Relaxed structures from a DFT study of Si substituting for Ti at the coincidence interface of C54 TiSi2(001) with Ta-terminated WC-type TaN(0001)

They can include metastable forms and reference structures, such as a clean host or a free molecule. Learned potentials proposed many of the starting structures, and made any amorphous part.

A periodic cell (N57Si85Ta76Ti41), relaxed in r2SCAN with the first 59 atoms held:
259
Lattice="11.873 4.1324 0 2.3153 12.3972 0 0.4343 0.3208 24.1686" pbc="T T T"
Si 9.677 5.184 0.043
Si 1.862 6.778 0.019
Si 11.534 9.243 0.044
Si 6.886 9.517 0.03
Si 9.254 13.651 0
Si 4.654 2.365 0.056
Si 4.646 5.151 0.074
Si 6.914 6.719 0.055
Si 11.966 6.687 0.053
Ti 7.105 4.066 0.214
Ti 4.449 7.797 0.209
Si 2.211 9.549 0.192
Ti 6.93 12.13 0.25
Si 11.642 14.684 0.176
Ti 2.358 3.856 0.275
Ti 9.185 8.05 0.252
Ti 11.47 12.011 0.262
Ti 2.332 12.211 0.251
Si 2.337 1.17 0.476
Si 9.191 10.695 0.472
N 4.454 2.196 20.539
N 1.575 2.393 20.547
N 8.96 4.377 20.502
N 6.085 4.59 20.497
N 3.201 4.788 20.518
N 10.556 6.762 20.51
N 7.686 6.989 20.485
N 4.837 7.207 20.481
N 1.982 7.398 20.511
N 12.201 9.172 20.499
N 9.325 9.377 20.541
N 6.466 9.595 20.469
N 3.54 9.807 20.475
N 8.063 11.978 20.526
N 5.159 12.203 20.525
N 12.563 14.166 20.527
N 9.671 14.342 20.477
N 14.159 16.542 20.509
N 10.945 11.767 20.552
Ta 7.452 3.585 21.884
Ta 4.952 8.907 21.865
Ta 6.556 11.261 21.943
Ta 8.157 13.649 21.947
Ta 4.6 3.892 22.011
Ta 1.677 4.059 21.974
Ta 11.893 5.793 21.985
Ta 8.993 6.063 21.969
Ta 6.201 6.26 21.992
Ta 3.402 6.442 21.974
Ta 10.73 8.451 21.969
Ta 7.803 8.623 21.984
Ta 2.095 9.028 22.011
Ta 12.369 10.837 21.98
Ta 3.634 11.432 21.972
Ta 11.091 13.462 21.982
Ta 12.641 15.888 22.016
Ta 2.965 1.464 22.104
Ta 9.436 11.041 22.095
Si 5.025 10.939 24.163
Ti 3.363 5.924 2.222
Ti 8.189 5.928 2.218
Si 8.261 3.192 2.313
Si 5.753 4.527 2.293
Si 10.542 4.508 2.323
Si 0.976 4.557 2.295
Si 5.799 7.326 2.285
Si 10.573 7.303 2.274
Si 3.299 8.664 2.297
Ti 5.731 10.056 2.279
Si 12.864 11.482 2.322
Ti 8.14 14.207 2.313
Ti 1.033 1.832 2.393
Si 3.494 3.162 2.387
Si 8.06 8.707 2.355
Ti 10.518 10.037 2.394
Si 3.437 11.454 2.369
Si 8.106 11.483 2.42
Si 5.769 12.798 2.426
Si 10.441 12.812 2.406
Ti 12.872 14.201 2.377
Ti 5.789 5.921 4.45
Si 3.44 7.299 4.426
Si 8.199 7.302 4.41
Si 5.724 8.649 4.415
Si 1.026 0.391 4.47
Ti 3.428 1.803 4.532
Si 1.087 3.217 4.508
Si 5.858 3.215 4.475
Si 3.368 4.55 4.464
Si 8.152 4.553 4.463
Ti 10.573 5.917 4.463
Si 10.497 8.63 4.485
Ti 3.381 10.038 4.458
Ti 8.136 10.052 4.489
Ti 12.899 10.059 4.468
Si 5.787 11.411 4.463
Si 10.537 11.458 4.491
Si 8.106 12.841 4.506
Si 12.866 12.811 4.486
Ti 10.517 14.232 4.498
Si 12.937 15.583 4.526
Si 9.313 6.613 6.544
Ti 6.959 7.984 6.535
Si 4.612 9.327 6.538
Si 6.963 2.506 6.638
Ti 4.613 3.872 6.625
Si 2.256 5.241 6.641
Si 7.003 5.247 6.623
Si 11.853 5.235 6.625
Si 4.532 6.573 6.594
Ti 2.218 7.969 6.587
Ti 11.705 7.972 6.643
Si 9.373 9.401 6.583
Si 11.682 10.741 6.591
Si 6.942 10.773 6.583
Ti 4.628 12.151 6.552
Ti 9.335 12.161 6.605
Si 11.78 13.545 6.597
Si 7.005 13.555 6.64
Si 2.168 2.481 6.657
Ti 9.4 3.879 6.682
Si 2.27 10.776 6.653
Si 6.934 9.402 8.634
Si 4.692 10.683 8.576
Si 2.442 1.127 8.722
Si 9.128 5.392 8.716
Si 6.829 6.665 8.698
Ti 9.327 7.981 8.676
Si 2.262 9.309 8.699
Si 9.262 10.732 8.674
Ti 11.688 12.139 8.704
Si 4.578 2.478 8.807
Si 4.613 5.274 8.774
Si 2.116 6.614 8.773
Si 11.659 6.774 8.85
Ti 4.554 7.99 8.758
Si 11.692 9.443 8.761
Ti 6.985 12.144 8.78
Si 9.371 13.523 8.771
Si 11.573 14.777 8.765
Ti 2.183 3.856 8.865
Ti 6.992 3.87 8.862
Si 11.248 4.215 8.989
Si 3.429 11.505 10.413
Si 8.011 8.668 10.597
Ti 1.113 1.716 10.774
Ti 7.962 6.016 10.833
Ti 10.304 9.982 10.822
Ti 5.721 10.069 10.801
Ti 13.069 14.362 10.781
Ti 3.259 5.705 10.858
Si 12.886 11.682 10.919
Si 10.415 12.63 10.89
Ti 8.259 14.406 10.879
Si 3.42 3.057 11.009
Si 5.725 4.647 11.019
Si 10.255 7.302 11.038
Si 5.707 7.465 11.037
Si 5.746 12.676 11.012
Si 8.484 3.072 11.051
Si 3.413 8.515 11.076
Si 12.561 8.854 11.061
Si 8.052 11.572 11.089
Si 10.504 4.831 11.189
Ta 7.814 8.654 13.144
Ta 3.641 11.471 13.066
Ta 2.96 1.5 13.23
Ta 4.57 3.871 13.246
Ta 12.341 10.773 13.242
Ta 11.011 13.5 13.218
Ta 7.359 3.67 13.273
Ta 1.771 4.052 13.273
Ta 11.931 5.816 13.287
Ta 9.1 6.069 13.281
Ta 6.181 6.234 13.251
Ta 10.747 8.465 13.274
Ta 4.928 8.88 13.285
Ta 2.007 9.047 13.251
Ta 9.463 11.078 13.268
Ta 6.521 11.259 13.291
Ta 12.583 15.793 13.273
Ta 3.327 6.52 13.365
Ta 8.128 13.592 13.366
N 4.455 2.198 14.748
N 1.579 2.401 14.737
N 8.933 4.376 14.731
N 7.698 6.992 14.699
N 12.233 9.141 14.744
N 9.32 9.382 14.696
N 6.441 9.591 14.707
N 3.531 9.821 14.692
N 10.938 11.777 14.717
N 5.138 12.205 14.693
N 12.535 14.148 14.728
N 9.648 14.381 14.736
N 14.138 16.537 14.686
N 6.056 4.599 14.752
N 3.209 4.817 14.758
N 10.577 6.785 14.751
N 4.84 7.207 14.758
N 1.917 7.419 14.759
N 8.044 11.951 14.766
Ta 7.821 8.652 16.143
Ta 3.656 11.477 16.128
Ta 2.958 1.465 16.17
Ta 7.458 3.646 16.169
Ta 4.575 3.86 16.182
Ta 1.704 4.074 16.181
Ta 11.954 5.818 16.169
Ta 9.076 6.045 16.167
Ta 6.201 6.264 16.168
Ta 3.32 6.476 16.188
Ta 10.699 8.432 16.172
Ta 4.934 8.874 16.157
Ta 2.049 9.087 16.164
Ta 12.312 10.825 16.174
Ta 9.432 11.036 16.175
Ta 6.543 11.256 16.166
Ta 11.04 13.429 16.166
Ta 8.157 13.645 16.189
Ta 12.65 15.826 16.162
N 4.457 2.191 17.634
N 1.583 2.406 17.631
N 8.962 4.37 17.614
N 6.079 4.587 17.62
N 3.201 4.801 17.632
N 10.578 6.764 17.622
N 7.7 6.988 17.612
N 4.822 7.202 17.615
N 1.938 7.417 17.626
N 12.198 9.155 17.627
N 9.317 9.377 17.619
N 6.439 9.594 17.605
N 3.548 9.816 17.601
N 10.932 11.763 17.625
N 8.05 11.977 17.627
N 5.158 12.202 17.614
N 12.544 14.157 17.618
N 9.664 14.369 17.622
N 14.156 16.547 17.61
Ta 4.939 8.87 19.044
Ta 2.961 1.466 19.097
Ta 7.464 3.64 19.058
Ta 4.581 3.856 19.082
Ta 1.701 4.075 19.084
Ta 11.953 5.818 19.077
Ta 9.079 6.039 19.066
Ta 6.199 6.255 19.061
Ta 3.325 6.467 19.074
Ta 10.697 8.434 19.076
Ta 7.823 8.656 19.059
Ta 2.057 9.084 19.07
Ta 12.319 10.822 19.079
Ta 9.44 11.039 19.095
Ta 6.552 11.261 19.065
Ta 3.666 11.478 19.059
Ta 11.052 13.425 19.075
Ta 8.164 13.643 19.076
Ta 12.66 15.822 19.072

A slab (N57Si85Ta76Ti41), relaxed in r2SCAN with the first 59 atoms held:
259
Lattice="11.873 4.1324 0 2.3153 12.3972 0 0 0 34.83" pbc="T T F"
N 11.844 4.145 13.745
N 8.96 4.377 13.738
N 6.085 4.59 13.733
N 10.556 6.762 13.746
N 7.686 6.989 13.722
N 4.837 7.207 13.717
N 1.982 7.398 13.747
N 12.201 9.172 13.735
N 6.466 9.595 13.705
N 3.54 9.807 13.711
N 9.671 14.342 13.713
N 4.454 2.196 13.775
N 1.575 2.393 13.783
N 3.201 4.788 13.755
N 9.325 9.377 13.777
N 10.945 11.767 13.788
N 8.063 11.978 13.762
N 5.159 12.203 13.761
N 12.563 14.166 13.763
Ta 7.452 3.585 15.12
Ta 4.952 8.907 15.101
Ta 4.6 3.892 15.247
Ta 1.677 4.059 15.21
Ta 11.893 5.793 15.221
Ta 8.993 6.063 15.205
Ta 6.201 6.26 15.228
Ta 3.402 6.442 15.21
Ta 10.73 8.451 15.205
Ta 7.803 8.623 15.22
Ta 2.095 9.028 15.248
Ta 12.369 10.837 15.216
Ta 6.556 11.261 15.179
Ta 3.634 11.432 15.209
Ta 11.091 13.462 15.218
Ta 8.157 13.649 15.183
Ta 2.965 1.464 15.34
Ta 9.436 11.041 15.331
Ta 12.641 15.888 15.252
Si 10.111 5.504 17.448
Si 2.297 7.098 17.423
Si 11.968 9.564 17.449
Si 7.32 9.838 17.435
Si 5.025 10.939 17.399
Si 9.688 13.972 17.405
Si 5.088 2.686 17.46
Si 5.08 5.472 17.479
Si 7.348 7.04 17.46
Si 12.4 7.008 17.458
Ti 7.539 4.386 17.619
Ti 4.884 8.118 17.614
Si 2.646 9.87 17.597
Si 12.076 15.005 17.581
Ti 2.792 4.176 17.679
Ti 9.619 8.371 17.657
Ti 11.904 12.332 17.666
Ti 2.766 12.532 17.655
Ti 7.364 12.45 17.655
Si 2.771 1.491 17.88
Si 9.625 11.016 17.877
Si 3.216 4.802 4.56
Ta 2.976 1.493 6.497
Ta 7.484 3.624 6.509
Ta 4.615 3.84 6.491
Ta 1.68 4.065 6.492
Ta 11.943 5.817 6.514
Ta 9.061 6.029 6.507
Ta 6.182 6.244 6.488
Ta 3.325 6.502 6.487
Ta 10.675 8.413 6.516
Ta 7.806 8.64 6.499
Ta 4.939 8.896 6.508
Ta 2.066 9.101 6.51
Ta 12.333 10.806 6.496
Ta 9.448 11.028 6.505
Ta 6.557 11.274 6.502
Ta 3.679 11.501 6.508
Ta 11.07 13.412 6.51
Ta 8.196 13.632 6.516
Ta 12.666 15.823 6.503
N 4.477 2.181 7.989
N 1.586 2.403 7.99
N 11.846 4.157 7.985
N 8.967 4.364 7.982
N 6.097 4.584 7.983
N 3.206 4.802 7.956
N 10.573 6.758 7.985
N 7.692 6.976 7.968
N 4.829 7.206 7.98
N 1.937 7.423 7.985
N 12.187 9.154 7.989
N 9.315 9.368 7.981
N 6.438 9.598 7.976
N 3.559 9.819 7.98
N 10.943 11.754 7.976
N 8.061 11.978 7.982
N 5.175 12.213 7.974
N 12.555 14.156 7.984
N 9.678 14.363 7.984
Ta 2.972 1.47 9.408
Ta 7.469 3.639 9.401
Ta 4.587 3.858 9.397
Ta 1.706 4.077 9.4
Ta 11.962 5.82 9.411
Ta 9.079 6.035 9.401
Ta 6.202 6.253 9.392
Ta 3.323 6.471 9.392
Ta 10.697 8.428 9.409
Ta 7.818 8.648 9.397
Ta 4.939 8.868 9.395
Ta 2.06 9.082 9.404
Ta 12.316 10.819 9.404
Ta 9.437 11.036 9.408
Ta 6.556 11.26 9.401
Ta 3.673 11.48 9.403
Ta 11.054 13.426 9.406
Ta 8.17 13.645 9.408
Ta 12.665 15.823 9.405
N 4.822 7.196 10.845
N 6.442 9.594 10.848
N 4.467 2.192 10.867
N 1.589 2.409 10.869
N 11.846 4.152 10.862
N 8.968 4.367 10.854
N 6.084 4.583 10.852
N 3.205 4.799 10.854
N 10.579 6.762 10.862
N 7.7 6.98 10.851
N 1.945 7.412 10.857
N 12.2 9.153 10.861
N 9.32 9.375 10.861
N 3.555 9.81 10.852
N 10.936 11.759 10.865
N 8.058 11.979 10.862
N 5.172 12.206 10.864
N 12.552 14.155 10.862
N 9.67 14.366 10.857
Ta 2.966 1.469 12.334
Ta 7.466 3.639 12.292
Ta 4.583 3.856 12.311
Ta 1.704 4.075 12.314
Ta 11.957 5.82 12.316
Ta 9.081 6.037 12.303
Ta 6.2 6.252 12.293
Ta 3.327 6.464 12.301
Ta 10.699 8.433 12.313
Ta 7.824 8.654 12.299
Ta 4.942 8.866 12.282
Ta 2.06 9.081 12.309
Ta 12.322 10.82 12.313
Ta 9.443 11.039 12.332
Ta 6.557 11.261 12.303
Ta 3.67 11.478 12.305
Ta 11.054 13.424 12.312
Ta 8.168 13.643 12.308
Ta 12.662 15.821 12.312
Ti 3.794 6.252 19.626
Ti 8.616 6.259 19.615
Si 8.682 3.515 19.7
Si 10.974 4.838 19.718
Si 1.407 4.878 19.698
Si 6.186 4.856 19.689
Si 11.002 7.625 19.674
Si 6.23 7.659 19.696
Si 3.72 8.98 19.714
Ti 6.151 10.377 19.7
Si 13.294 11.797 19.728
Ti 8.564 14.525 19.713
Ti 1.463 2.148 19.802
Si 3.918 3.49 19.79
Si 8.486 9.028 19.77
Ti 10.944 10.354 19.797
Si 3.85 11.778 19.793
Si 8.527 11.791 19.828
Si 6.193 13.107 19.832
Si 10.862 13.115 19.799
Ti 13.295 14.513 19.778
Si 8.547 4.882 21.821
Ti 6.187 6.258 21.845
Si 8.61 7.632 21.837
Si 1.456 0.726 21.89
Ti 3.851 2.128 21.918
Si 1.513 3.548 21.9
Si 6.257 3.54 21.864
Si 3.782 4.883 21.873
Ti 1.442 6.246 21.874
Ti 10.964 6.257 21.854
Si 3.854 7.625 21.864
Si 6.119 8.97 21.856
Si 10.902 8.953 21.896
Ti 3.797 10.361 21.883
Ti 8.554 10.369 21.912
Si 6.196 11.74 21.897
Si 10.954 11.773 21.894
Si 13.283 13.113 21.892
Si 8.522 13.152 21.899
Ti 10.922 14.542 21.864
Si 13.315 15.912 21.874
Si 0.309 1.456 23.975
Si 2.623 2.815 24.039
Si 7.375 2.788 23.971
Ti 5.037 4.216 24.029
Ti 9.768 4.199 23.983
Si 7.412 5.587 23.954
Si 4.947 6.908 24.042
Si 9.727 6.938 24
Ti 2.61 8.284 24.037
Ti 7.369 8.31 23.986
Ti 12.15 8.323 24.021
Si 5.012 9.689 24.021
Si 9.799 9.694 24.026
Si 2.582 11.08 23.975
Si 7.331 11.051 23.997
Si 12.108 11.05 23.988
Ti 4.98 12.45 24.008
Ti 9.738 12.444 24.011
Si 7.375 13.823 24.003
Si 12.133 13.845 23.975
Si 2.696 5.593 24.058
Si 2.737 1.432 26.15
Si 5.096 2.762 26.105
Ti 7.406 4.191 26.075
Si 9.83 5.566 26.129
Si 7.388 6.899 26.088
Si 12.157 6.914 26.119
Si 2.541 9.75 26.095
Si 7.363 9.708 26.11
Si 12.12 9.738 26.114
Si 4.908 11.07 26.141
Ti 7.356 12.421 26.12
Ti 2.603 12.476 26.101
Ti 12.108 12.452 26.089
Si 9.787 13.839 26.144
Si 12.045 15.202 26.128
Ti 2.638 4.162 26.233
Ti 5.005 8.341 26.22
Ti 9.759 8.312 26.204
Si 9.685 11.065 26.155
Si 4.944 5.589 26.352
Si 2.706 6.917 26.363
Ti 1.569 2.178 28.243
Si 4.099 3.332 28.2
Si 8.584 3.579 28.246
Si 1.213 4.98 28.228
Ti 8.652 6.291 28.24
Si 6.436 7.522 28.211
Si 3.547 9.182 28.19
Ti 6.072 10.319 28.23
Si 6.33 4.794 28.323
Si 10.989 4.852 28.286
Si 11.128 7.498 28.254
Si 8.39 9.135 28.253
Ti 10.869 10.345 28.262
Si 8.526 11.781 28.304
Si 13.192 11.849 28.33
Si 3.766 11.861 28.301
Si 6.183 13.04 28.309
Si 10.93 13.061 28.259
Ti 8.605 14.474 28.297
Ti 13.223 14.562 28.287

A slab (N57Si85Ta76Ti41), relaxed in r2SCAN with the first 59 atoms held:
259
Lattice="11.873 4.1324 0 2.3153 12.3972 0 0 0 34.83" pbc="T T F"
N 11.844 4.145 13.745
N 8.96 4.377 13.738
N 6.085 4.59 13.733
N 10.556 6.762 13.746
N 7.686 6.989 13.722
N 4.837 7.207 13.717
N 1.982 7.398 13.747
N 12.201 9.172 13.735
N 6.466 9.595 13.705
N 3.54 9.807 13.711
N 9.671 14.342 13.713
N 4.454 2.196 13.775
N 1.575 2.393 13.783
N 3.201 4.788 13.755
N 9.325 9.377 13.777
N 10.945 11.767 13.788
N 8.063 11.978 13.762
N 5.159 12.203 13.761
N 12.563 14.166 13.763
Ta 7.452 3.585 15.12
Ta 4.952 8.907 15.101
Ta 4.6 3.892 15.247
Ta 1.677 4.059 15.21
Ta 11.893 5.793 15.221
Ta 8.993 6.063 15.205
Ta 6.201 6.26 15.228
Ta 3.402 6.442 15.21
Ta 10.73 8.451 15.205
Ta 7.803 8.623 15.22
Ta 2.095 9.028 15.248
Ta 12.369 10.837 15.216
Ta 6.556 11.261 15.179
Ta 3.634 11.432 15.209
Ta 11.091 13.462 15.218
Ta 8.157 13.649 15.183
Ta 2.965 1.464 15.34
Ta 9.436 11.041 15.331
Ta 12.641 15.888 15.252
Si 10.111 5.504 17.448
Si 2.297 7.098 17.423
Si 11.968 9.564 17.449
Si 7.32 9.838 17.435
Si 5.025 10.939 17.399
Si 9.688 13.972 17.405
Si 5.088 2.686 17.46
Si 5.08 5.472 17.479
Si 7.348 7.04 17.46
Si 12.4 7.008 17.458
Ti 7.539 4.386 17.619
Ti 4.884 8.118 17.614
Si 2.646 9.87 17.597
Si 12.076 15.005 17.581
Ti 2.792 4.176 17.679
Ti 9.619 8.371 17.657
Ti 11.904 12.332 17.666
Ti 2.766 12.532 17.655
Ti 7.364 12.45 17.655
Si 2.771 1.491 17.88
Si 9.625 11.016 17.877
Ta 2.973 1.469 6.51
Ta 7.469 3.642 6.503
Ta 4.588 3.86 6.507
Ta 1.707 4.078 6.51
Ta 11.966 5.819 6.509
Ta 9.086 6.036 6.504
Ta 6.204 6.253 6.501
Ta 3.323 6.47 6.504
Ta 10.701 8.429 6.508
Ta 7.821 8.647 6.503
Ta 4.939 8.864 6.5
Ta 2.058 9.081 6.504
Ta 12.316 10.82 6.508
Ta 9.436 11.039 6.509
Ta 6.555 11.258 6.506
Ta 3.674 11.475 6.506
Ta 11.05 13.43 6.507
Ta 8.169 13.648 6.508
Ta 12.666 15.823 6.506
N 4.471 2.192 7.983
N 1.591 2.411 7.985
N 11.849 4.152 7.981
N 8.969 4.368 7.977
N 6.086 4.585 7.976
N 3.206 4.802 7.981
N 10.585 6.762 7.981
N 7.704 6.979 7.975
N 4.822 7.195 7.974
N 1.941 7.413 7.979
N 12.2 9.153 7.983
N 9.32 9.373 7.981
N 6.439 9.59 7.975
N 3.556 9.807 7.976
N 10.934 11.763 7.983
N 8.055 11.981 7.982
N 5.172 12.2 7.981
N 12.549 14.155 7.979
N 9.668 14.371 7.98
Ta 2.971 1.469 9.411
Ta 7.468 3.642 9.397
Ta 4.586 3.859 9.404
Ta 1.706 4.077 9.408
Ta 11.964 5.819 9.407
Ta 9.084 6.036 9.399
Ta 6.204 6.253 9.395
Ta 3.322 6.469 9.399
Ta 10.7 8.429 9.405
Ta 7.821 8.647 9.398
Ta 4.939 8.864 9.392
Ta 2.057 9.08 9.4
Ta 12.316 10.82 9.406
Ta 9.436 11.039 9.409
Ta 6.554 11.258 9.401
Ta 3.672 11.475 9.401
Ta 11.05 13.429 9.404
Ta 8.168 13.647 9.404
Ta 12.665 15.823 9.402
N 4.823 7.195 10.845
N 6.442 9.592 10.847
N 3.555 9.808 10.849
N 4.466 2.191 10.867
N 1.59 2.409 10.869
N 11.846 4.152 10.86
N 8.968 4.368 10.852
N 6.084 4.584 10.852
N 3.205 4.799 10.859
N 10.582 6.762 10.859
N 7.703 6.98 10.851
N 1.944 7.412 10.858
N 12.2 9.154 10.862
N 9.322 9.376 10.861
N 10.935 11.762 10.865
N 8.057 11.98 10.861
N 5.171 12.204 10.863
N 12.551 14.155 10.859
N 9.668 14.368 10.854
Ta 2.965 1.468 12.334
Ta 7.466 3.639 12.291
Ta 4.583 3.855 12.313
Ta 1.704 4.075 12.317
Ta 11.957 5.819 12.316
Ta 9.082 6.037 12.303
Ta 6.2 6.252 12.294
Ta 3.327 6.464 12.304
Ta 10.699 8.433 12.312
Ta 7.825 8.654 12.299
Ta 4.942 8.866 12.281
Ta 2.059 9.081 12.308
Ta 12.321 10.821 12.314
Ta 9.443 11.039 12.332
Ta 6.557 11.261 12.303
Ta 3.67 11.477 12.304
Ta 11.054 13.424 12.311
Ta 8.168 13.643 12.307
Ta 12.662 15.821 12.311
Ti 3.794 6.254 19.605
Ti 8.613 6.256 19.622
Si 8.683 3.508 19.716
Si 6.184 4.845 19.681
Si 10.97 4.839 19.722
Si 1.406 4.88 19.691
Si 10.999 7.625 19.678
Si 6.232 7.658 19.689
Si 3.728 8.995 19.698
Ti 6.157 10.378 19.695
Si 13.297 11.809 19.725
Ti 8.562 14.517 19.712
Ti 1.456 2.146 19.794
Si 3.914 3.471 19.77
Si 8.488 9.024 19.784
Ti 10.946 10.357 19.806
Si 3.855 11.778 19.786
Si 8.535 11.787 19.838
Si 6.19 13.1 19.832
Si 10.86 13.126 19.813
Ti 13.299 14.52 19.778
Si 6.275 3.529 21.849
Si 3.79 4.884 21.809
Si 8.547 4.875 21.839
Ti 6.207 6.245 21.828
Si 3.843 7.627 21.805
Si 8.626 7.627 21.846
Si 6.131 8.973 21.847
Si 1.45 0.722 21.884
Ti 3.862 2.122 21.908
Si 1.491 3.546 21.881
Ti 1.416 6.261 21.866
Ti 10.962 6.255 21.865
Si 10.899 8.952 21.902
Ti 3.79 10.363 21.87
Ti 8.546 10.373 21.939
Si 6.205 11.741 21.904
Si 10.951 11.781 21.913
Si 8.516 13.149 21.919
Si 13.254 13.125 21.886
Ti 10.926 14.538 21.911
Si 13.319 15.911 21.894
Si 2.666 5.581 23.936
Si 4.982 6.937 23.928
Si 0.298 1.433 23.987
Si 2.607 2.788 23.968
Si 7.369 2.846 24.008
Ti 5.007 4.191 23.952
Ti 9.77 4.185 24.005
Si 7.439 5.592 24.011
Ti 2.642 8.321 23.969
Ti 7.384 8.326 23.972
Ti 12.148 8.315 24.022
Si 5.037 9.724 23.973
Si 9.797 9.653 24.039
Si 2.57 11.046 23.993
Ti 4.97 12.442 24.005
Ti 9.733 12.446 24.024
Si 7.382 13.824 24.047
Si 9.717 6.918 24.057
Si 7.344 11.078 24.075
Si 12.086 11.073 24.061
Si 12.132 13.803 24.062
Ti 2.642 4.195 26.048
Si 2.669 1.454 26.125
Si 4.95 2.857 26.094
Si 5.074 5.587 26.069
Si 2.625 6.914 26.066
Si 12.09 6.896 26.144
Si 7.238 6.991 26.107
Ti 4.984 8.303 26.081
Si 2.664 9.659 26.145
Si 7.27 9.67 26.119
Si 9.797 11.008 26.099
Si 4.92 11.085 26.149
Ti 2.61 12.445 26.138
Si 9.665 13.892 26.062
Si 12.222 15.199 26.123
Ti 7.411 4.191 26.218
Si 9.923 5.528 26.165
Si 12.207 9.67 26.163
Ti 9.757 8.336 26.28
Ti 7.42 12.442 26.282
Ti 12.041 12.462 26.317
Si 8.528 6.259 27.913
Si 10.903 14.702 28.043
Si 8.533 10.129 28.075
Ti 6.077 2.206 28.199
Si 3.782 3.526 28.229
Si 5.984 4.868 28.224
Ti 3.861 6.22 28.206
Si 1.7 7.512 28.242
Si 9.598 12.435 28.212
Si 6 13.191 28.232
Ti 1.479 2.152 28.277
Si 1.577 4.85 28.286
Si 11.271 7.716 28.311
Si 3.808 8.885 28.291
Ti 6.032 10.352 28.282
Ti 11.087 10.371 28.297
Si 3.875 11.868 28.341
Ti 13.428 14.499 28.304
Si 5.975 7.789 28.446
Si 11.295 4.665 28.571
Si 11.825 12.698 29.279
